Relaxed point defects in Sc2ZrN3 (Immm)

Each is one defect in a periodic cell, named by the atoms that it adds and removes. Nearby atoms may have rearranged, and its site needn't be the most stable one. Unless it was free, the lattice is the bulk crystal's, which may come from another functional.

One interstitial Be atom (BeN36Sc24Zr12), relaxed in r2SCAN with the lattice free:
73
Lattice="0 -9.0655 -0.0019 0 -4.5307 9.627 -9.6278 4.5328 0.001" pbc="T T T"
N -3.211 -6.818 0.007
Zr -9.618 -4.536 0.001
N -9.623 -2.285 0.008
Zr -3.216 -0.003 0.002
Sc -1.603 -2.42 1.402
Sc -4.842 -6.761 1.598
Sc -1.603 -6.793 1.623
N -1.603 -4.565 1.581
N -7.987 -4.509 1.586
N -4.796 -4.508 1.592
Sc -4.809 -2.254 1.598
Sc -7.993 -2.228 1.599
N -8.038 0.024 1.593
N -4.847 0.023 1.587
Sc -8.025 2.279 1.599
N -1.603 -0.1 1.728
Sc -3.438 -8.904 3.196
N -6.448 -6.77 3.208
N -3.228 -6.759 3.204
Sc -6.369 -4.504 3.188
Sc -3.199 -4.531 3.182
Sc -0.007 -4.531 3.182
Sc -9.396 -4.371 3.197
N -9.607 -2.226 3.205
N -6.386 -2.237 3.209
N -3.071 -2.146 3.211
N -0.135 -2.146 3.211
Be -1.603 -1.073 3.17
Sc -6.465 0.029 3.189
N -1.603 -9.152 4.653
N -4.845 -9.042 4.818
Zr -8.025 -6.786 4.812
Zr -4.839 -6.751 4.822
Zr -1.603 -6.786 4.792
N -1.603 -4.57 4.832
N -7.989 -4.51 4.819
N -4.8 -4.504 4.809
Zr -4.809 -2.254 4.813
Zr -7.995 -2.218 4.823
N -8.034 0.029 4.81
Zr -1.603 -2.429 5.004
Sc -6.417 -9.051 6.428
Sc -3.217 -9.066 6.418
N -9.617 -6.811 6.442
N -6.434 -6.786 6.405
N -3.211 -6.815 6.395
Sc -9.618 -4.533 6.419
Sc -6.417 -4.518 6.429
N -9.623 -2.282 6.396
N -6.4 -2.254 6.406
N -3.217 -2.278 6.443
Sc -3.224 -4.566 6.462
Sc -9.61 -0.033 6.463
N -8.026 -9.065 8.034
N -4.81 -9.064 8.004
N -1.603 -9.084 7.989
Sc -8.016 -6.799 8.006
Sc -4.816 -6.799 8.002
Sc -1.603 -6.815 7.962
N -8.024 -4.531 8.005
N -4.808 -4.532 8.035
Sc -8.018 -2.266 8.003
Sc -4.818 -2.266 8.006
Sc -1.603 -11.35 8.054
N -1.603 -4.553 8.051
Zr -6.414 -9.054 9.614
Zr -3.219 -9.099 9.591
N -6.404 -6.788 9.624
N -3.217 -6.81 9.595
Zr -9.615 -4.566 9.592
Zr -6.42 -4.521 9.615
N -9.617 -2.277 9.596
N -6.431 -2.256 9.625
